Relaxed point defects in Zr3Co4Si2Ge2 (Immm)

Each is one defect in a periodic cell, named by the atoms that it adds and removes. Nearby atoms may have rearranged, and its site needn't be the most stable one. Unless it was free, the lattice is the bulk crystal's, which may come from another functional.

One Zr vacancy (Co40Ge20Si20Zr29, net moment 1.7 μB), relaxed in r2SCAN:
109
Lattice="-9.6092 -3.2269 -6.4413 9.6092 -3.2269 -6.4413 0 -6.4462 12.8789" pbc="T T T"
Si -1.921 -6.44 -10.094
Si 1.921 -6.44 -10.094
Co -1.951 -4.467 -8.753
Co 1.951 -4.467 -8.753
Co -5.768 -4.494 -8.747
Co 5.768 -4.494 -8.747
Zr 0 -6.418 -8.104
Ge -1.92 -7.71 -6.433
Ge 1.92 -7.71 -6.433
Ge -5.77 -5.161 -6.444
Ge 5.77 -5.161 -6.444
Ge -1.817 -5.052 -6.444
Ge 1.817 -5.052 -6.444
Zr -7.689 -3.227 -6.441
Zr -3.87 -3.227 -6.441
Zr 3.87 -3.227 -6.441
Zr 7.689 -3.227 -6.441
Zr -3.835 -6.432 -4.77
Zr 0 -6.413 -4.773
Zr 3.835 -6.432 -4.77
Co -1.922 -8.407 -4.139
Co 1.922 -8.407 -4.139
Co -5.775 -4.511 -4.117
Co -1.95 -4.489 -4.11
Co 1.95 -4.489 -4.11
Co 5.775 -4.511 -4.117
Si 0 -9.661 -3.663
Si 0 -3.225 -3.712
Si -3.872 -3.225 -3.646
Si 3.872 -3.225 -3.646
Si -5.771 -6.466 -2.785
Si -1.926 -6.458 -2.786
Si 1.926 -6.458 -2.786
Si 5.771 -6.466 -2.785
Co 0 -11.624 -2.331
Co -3.844 -7.714 -2.315
Co 0 -7.708 -2.317
Co 3.844 -7.714 -2.315
Co -7.691 -5.167 -2.313
Co -3.856 -5.174 -2.311
Co 0 -5.16 -2.332
Co 3.856 -5.174 -2.311
Co 7.691 -5.167 -2.313
Co 0 -1.28 -2.324
Zr -1.92 -9.67 -1.682
Zr 1.92 -9.67 -1.682
Zr -5.782 -3.207 -1.662
Zr -1.919 -3.236 -1.676
Zr 1.919 -3.236 -1.676
Zr 5.782 -3.207 -1.662
Ge 0 -10.97 0.003
Ge -3.857 -8.377 -0.013
Ge 0 -8.372 -0.01
Ge 3.857 -8.377 -0.013
Zr -5.786 -6.45 -0.002
Zr -1.931 -6.45 -0.002
Zr 1.931 -6.45 -0.002
Zr 5.786 -6.45 -0.002
Ge -3.857 -4.523 0.009
Ge 0 -4.528 0.007
Ge 3.857 -4.523 0.009
Ge 0 -1.93 -0.007
Zr -5.782 -9.693 1.658
Zr -1.919 -9.664 1.672
Zr 1.919 -9.664 1.672
Zr 5.782 -9.693 1.658
Zr -1.92 -3.23 1.679
Zr 1.92 -3.23 1.679
Co 0 -11.62 2.321
Co -7.691 -7.733 2.309
Co -3.856 -7.726 2.308
Co 0 -7.74 2.328
Co 3.856 -7.726 2.308
Co 7.691 -7.733 2.309
Co -3.844 -5.186 2.311
Co 0 -5.192 2.314
Co 3.844 -5.186 2.311
Co 0 -1.276 2.328
Si -5.771 -6.434 2.781
Si -1.926 -6.442 2.782
Si 1.926 -6.442 2.782
Si 5.771 -6.434 2.781
Si -3.872 -9.675 3.642
Si 3.872 -9.675 3.642
Si 0 -9.675 3.708
Si 0 -3.24 3.659
Co -5.775 -8.389 4.113
Co -1.95 -8.411 4.106
Co 1.95 -8.411 4.106
Co 5.775 -8.389 4.113
Co -1.922 -4.493 4.135
Co 1.922 -4.493 4.135
Zr -3.835 -6.468 4.766
Zr 0 -6.488 4.769
Zr 3.835 -6.468 4.766
Ge -1.817 -7.848 6.44
Ge 1.817 -7.848 6.44
Ge -5.77 -7.739 6.44
Ge 5.77 -7.739 6.44
Ge -1.92 -5.19 6.429
Ge 1.92 -5.19 6.429
Zr 0 -3.223 6.439
Zr 0 -6.482 8.1
Co -5.768 -8.406 8.743
Co -1.951 -8.433 8.75
Co 1.951 -8.433 8.75
Co 5.768 -8.406 8.743
Si -1.921 -6.46 10.09
Si 1.921 -6.46 10.09

One Co vacancy (Co39Ge20Si20Zr30, net moment 1.5 μB), relaxed in r2SCAN:
109
Lattice="-9.6092 -3.2269 -6.4413 9.6092 -3.2269 -6.4413 0 -6.4462 12.8789" pbc="T T T"
Si -1.916 -6.432 -10.097
Si 1.916 -6.432 -10.097
Co -5.776 -4.493 -8.75
Co 5.776 -4.493 -8.75
Co -1.925 -4.489 -8.739
Co 1.925 -4.489 -8.739
Zr 0 -6.439 -8.116
Ge -1.919 -7.749 -6.441
Ge 1.919 -7.749 -6.441
Ge -5.777 -5.155 -6.448
Ge -1.929 -5.151 -6.443
Ge 1.929 -5.151 -6.443
Ge 5.777 -5.155 -6.448
Zr -3.865 -3.227 -6.431
Zr 0 -3.229 -6.433
Zr 3.865 -3.227 -6.431
Zr -3.846 -6.454 -4.767
Zr 3.846 -6.454 -4.767
Zr 0 -6.445 -4.775
Co -1.92 -8.413 -4.141
Co 1.92 -8.413 -4.141
Co -5.768 -4.508 -4.12
Co -1.924 -4.506 -4.12
Co 1.924 -4.506 -4.12
Co 5.768 -4.508 -4.12
Si 0 -9.669 -3.673
Si -3.847 -3.215 -3.654
Si 0 -3.216 -3.656
Si 3.847 -3.215 -3.654
Si -5.769 -6.467 -2.786
Si -1.923 -6.461 -2.793
Si 1.923 -6.461 -2.793
Si 5.769 -6.467 -2.786
Co 0 -11.617 -2.325
Co -3.839 -7.72 -2.318
Co 0 -7.717 -2.319
Co 3.839 -7.72 -2.318
Co -7.692 -5.171 -2.326
Co -3.841 -5.172 -2.321
Co 0 -5.173 -2.324
Co 3.841 -5.172 -2.321
Co 7.692 -5.171 -2.326
Co 0 -1.266 -2.305
Zr -1.916 -9.661 -1.687
Zr 1.916 -9.661 -1.687
Zr -5.768 -3.218 -1.677
Zr -1.919 -3.238 -1.674
Zr 1.919 -3.238 -1.674
Zr 5.768 -3.218 -1.677
Ge 0 -10.938 0.008
Ge -3.85 -8.377 -0.015
Ge 3.85 -8.377 -0.015
Ge 0 -8.35 0.003
Zr -5.776 -6.457 -0.006
Zr 5.776 -6.457 -0.006
Zr -1.938 -6.444 -0.031
Zr 1.938 -6.444 -0.031
Ge -3.852 -4.523 0.003
Ge 0 -4.544 0.024
Ge 3.852 -4.523 0.003
Ge 0 -1.933 -0.003
Zr -5.766 -9.665 1.673
Zr -1.93 -9.651 1.695
Zr 1.93 -9.651 1.695
Zr 5.766 -9.665 1.673
Zr -1.922 -3.234 1.673
Zr 1.922 -3.234 1.673
Co 0 -11.577 2.321
Co -7.687 -7.732 2.311
Co -3.814 -7.735 2.314
Co 3.814 -7.735 2.314
Co 7.687 -7.732 2.311
Co -3.85 -5.192 2.306
Co 0 -5.231 2.327
Co 3.85 -5.192 2.306
Co 0 -1.265 2.318
Si -1.893 -6.472 2.761
Si 1.893 -6.472 2.761
Si -5.765 -6.446 2.776
Si 5.765 -6.446 2.776
Si 0 -3.241 3.643
Si -3.86 -9.699 3.667
Si 3.86 -9.699 3.667
Si 0 -9.623 3.686
Co -5.768 -8.387 4.117
Co 5.768 -8.387 4.117
Co -1.914 -4.5 4.114
Co 1.914 -4.5 4.114
Co -1.964 -8.414 4.15
Co 1.964 -8.414 4.15
Zr 0 -6.532 4.713
Zr -3.834 -6.452 4.754
Zr 3.834 -6.452 4.754
Zr -7.698 -9.662 6.439
Zr 7.698 -9.662 6.439
Ge -5.774 -7.733 6.449
Ge 5.774 -7.733 6.449
Ge -1.906 -5.168 6.416
Ge 1.906 -5.168 6.416
Zr 0 -3.23 6.427
Ge -1.935 -7.752 6.457
Ge 1.935 -7.752 6.457
Zr 0 -6.457 8.109
Co -5.774 -8.403 8.746
Co 5.774 -8.403 8.746
Co -1.922 -8.41 8.756
Co 1.922 -8.41 8.756
Si -1.918 -6.456 10.094
Si 1.918 -6.456 10.094

One Ge vacancy (Co40Ge19Si20Zr30, net moment 1.2 μB), relaxed in r2SCAN:
109
Lattice="-9.6092 -3.2269 -6.4413 9.6092 -3.2269 -6.4413 0 -6.4462 12.8789" pbc="T T T"
Si -1.923 -6.426 -10.104
Si 1.923 -6.426 -10.104
Co -5.771 -4.484 -8.755
Co 5.771 -4.484 -8.755
Co -1.934 -4.488 -8.727
Co 1.934 -4.488 -8.727
Zr 0 -6.438 -8.119
Ge -1.929 -7.749 -6.437
Ge 1.929 -7.749 -6.437
Ge -1.928 -5.153 -6.438
Ge 1.928 -5.153 -6.438
Ge -5.789 -5.135 -6.447
Ge 5.789 -5.135 -6.447
Zr 0 -3.226 -6.428
Zr 0 -6.458 -4.766
Zr -3.852 -6.445 -4.767
Zr 3.852 -6.445 -4.767
Co -1.927 -8.415 -4.133
Co 1.927 -8.415 -4.133
Co -5.769 -4.502 -4.116
Co -1.915 -4.504 -4.115
Co 1.915 -4.504 -4.115
Co 5.769 -4.502 -4.116
Si 0 -9.658 -3.689
Si -3.841 -3.216 -3.658
Si 3.841 -3.216 -3.658
Si 0 -3.198 -3.645
Si -5.764 -6.465 -2.784
Si -1.921 -6.461 -2.787
Si 1.921 -6.461 -2.787
Si 5.764 -6.465 -2.784
Co 0 -11.597 -2.386
Co -3.832 -7.721 -2.308
Co 0 -7.728 -2.312
Co 3.832 -7.721 -2.308
Co -7.689 -5.158 -2.328
Co -3.842 -5.173 -2.318
Co 0 -5.168 -2.321
Co 3.842 -5.173 -2.318
Co 7.689 -5.158 -2.328
Co 0 -1.227 -2.291
Zr -1.879 -9.719 -1.685
Zr 1.879 -9.719 -1.685
Zr -5.758 -3.215 -1.673
Zr -1.924 -3.227 -1.675
Zr 1.924 -3.227 -1.675
Zr 5.758 -3.215 -1.673
Ge 0 -8.478 -0.01
Ge -3.822 -8.393 -0.01
Ge 3.822 -8.393 -0.01
Zr -5.756 -6.456 -0.002
Zr -1.886 -6.477 -0.003
Zr 1.886 -6.477 -0.003
Zr 5.756 -6.456 -0.002
Ge -3.83 -4.527 0.006
Ge 0 -4.519 0.005
Ge 3.83 -4.527 0.006
Ge 0 -1.937 -0.008
Zr -5.756 -9.676 1.667
Zr -1.87 -9.73 1.669
Zr 1.87 -9.73 1.669
Zr 5.756 -9.676 1.667
Zr -1.924 -3.222 1.674
Zr 1.924 -3.222 1.674
Co -7.674 -7.728 2.292
Co -3.827 -7.734 2.308
Co 0 -7.741 2.314
Co 3.827 -7.734 2.308
Co 7.674 -7.728 2.292
Co -3.844 -5.189 2.307
Co 0 -5.182 2.306
Co 3.844 -5.189 2.307
Co 0 -1.25 2.3
Co 0 -11.616 2.367
Si -5.766 -6.442 2.784
Si -1.92 -6.435 2.78
Si 1.92 -6.435 2.78
Si 5.766 -6.442 2.784
Si -3.838 -9.684 3.643
Si 3.838 -9.684 3.643
Si 0 -3.219 3.644
Si 0 -9.679 3.677
Co -5.76 -8.391 4.107
Co -1.923 -8.395 4.112
Co 1.923 -8.395 4.112
Co 5.76 -8.391 4.107
Co -1.918 -4.482 4.123
Co 1.918 -4.482 4.123
Zr -3.852 -6.456 4.76
Zr 0 -6.457 4.758
Zr 3.852 -6.456 4.76
Zr -7.737 -9.666 6.436
Zr -3.86 -9.667 6.435
Zr 3.86 -9.667 6.435
Zr 7.737 -9.666 6.436
Ge -5.805 -7.753 6.44
Ge 5.805 -7.753 6.44
Ge -1.927 -7.746 6.442
Ge 1.927 -7.746 6.442
Ge -1.924 -5.153 6.42
Ge 1.924 -5.153 6.42
Zr 0 -3.221 6.423
Zr 0 -6.442 8.112
Co -5.759 -8.406 8.75
Co -1.918 -8.399 8.754
Co 1.918 -8.399 8.754
Co 5.759 -8.406 8.75
Si -1.922 -6.438 10.098
Si 1.922 -6.438 10.098

One Si vacancy (Co40Ge20Si19Zr30, net moment 0.2 μB), relaxed in r2SCAN:
109
Lattice="-9.6092 -3.2269 -6.4413 9.6092 -3.2269 -6.4413 0 -6.4462 12.8789" pbc="T T T"
Si -1.959 -6.46 -10.085
Co 1.922 -4.507 -8.823
Co -5.748 -4.476 -8.744
Co -1.938 -4.491 -8.737
Co 5.782 -4.491 -8.737
Zr 0.035 -6.453 -8.188
Ge 1.922 -7.752 -6.474
Ge -1.912 -7.745 -6.45
Ge -1.915 -5.165 -6.453
Ge 1.922 -5.154 -6.48
Ge 5.759 -5.165 -6.453
Ge -5.888 -5.074 -6.432
Zr -3.848 -3.234 -6.424
Zr 7.692 -3.234 -6.424
Zr -3.833 -6.469 -4.773
Zr 0.011 -6.453 -4.783
Zr 3.833 -6.453 -4.783
Zr -7.687 -3.232 -4.475
Co -1.909 -8.416 -4.142
Co 1.922 -8.414 -4.147
Co -5.631 -4.574 -4.129
Co -1.904 -4.513 -4.124
Co 1.922 -4.507 -4.129
Co 5.748 -4.513 -4.124
Si 0.004 -9.671 -3.666
Si 0.005 -3.213 -3.66
Si 3.839 -3.213 -3.66
Si -3.806 -3.233 -3.644
Si -5.754 -6.474 -2.778
Si -1.908 -6.468 -2.792
Si 1.922 -6.466 -2.795
Si 5.751 -6.468 -2.792
Co -7.687 -5.163 -2.39
Co -0.015 -11.632 -2.328
Co -3.83 -7.72 -2.317
Co 0.004 -7.72 -2.318
Co 3.84 -7.72 -2.318
Co -3.817 -5.183 -2.305
Co 0.004 -5.17 -2.326
Co 3.839 -5.17 -2.326
Co 7.661 -5.183 -2.305
Co -0.017 -1.249 -2.303
Zr -1.902 -9.696 -1.674
Zr 1.922 -9.687 -1.68
Zr -5.801 -3.226 -1.747
Zr -1.899 -3.212 -1.662
Zr 1.922 -3.225 -1.67
Zr 5.743 -3.212 -1.662
Ge 0.121 -11.06 0.007
Ge -3.838 -8.38 -0.016
Ge -0.006 -8.399 -0.018
Ge 3.85 -8.399 -0.018
Zr -5.764 -6.456 -0.003
Zr -1.921 -6.45 -0.006
Zr 1.922 -6.452 -0.015
Zr 5.764 -6.45 -0.006
Ge -3.853 -4.518 -0.009
Ge -0.006 -4.505 -0.001
Ge 3.85 -4.505 -0.001
Ge 0.122 -1.847 0.01
Zr -5.767 -9.674 1.672
Zr -1.922 -9.658 1.664
Zr 5.766 -9.658 1.664
Zr 1.922 -9.589 1.668
Zr 1.922 -3.314 1.68
Zr -1.933 -3.242 1.669
Co -0.14 -11.577 2.302
Co -7.687 -7.741 2.324
Co -3.845 -7.73 2.308
Co -0.011 -7.72 2.313
Co 3.855 -7.72 2.313
Co 7.688 -7.73 2.308
Co -3.856 -5.189 2.299
Co -0.014 -5.194 2.307
Co 3.857 -5.194 2.307
Co -0.134 -1.347 2.312
Si -5.769 -6.445 2.776
Si -1.937 -6.437 2.782
Si 1.922 -6.437 2.776
Si 5.781 -6.437 2.782
Si -3.832 -9.678 3.653
Si -0.008 -9.671 3.659
Si 3.851 -9.671 3.659
Si -0.011 -3.247 3.664
Co -5.75 -8.405 4.114
Co -1.927 -8.388 4.116
Co 1.922 -8.388 4.115
Co 5.771 -8.388 4.116
Co -1.935 -4.493 4.124
Co 1.922 -4.495 4.13
Zr -3.864 -6.47 4.767
Zr -0.005 -6.452 4.76
Zr 3.849 -6.452 4.76
Zr -0.001 -9.671 6.437
Zr 3.844 -9.671 6.437
Ge -5.886 -7.833 6.448
Ge -1.929 -7.744 6.444
Ge 1.922 -7.747 6.447
Ge 5.773 -7.744 6.444
Ge -1.927 -5.153 6.426
Ge 1.922 -5.155 6.434
Zr -0.001 -3.229 6.438
Zr 0.002 -6.447 8.113
Co -5.625 -8.35 8.743
Co -1.916 -8.408 8.746
Co 5.76 -8.408 8.746
Co 1.922 -8.397 8.763
Si -1.933 -6.451 10.094
Si 1.922 -6.448 10.132
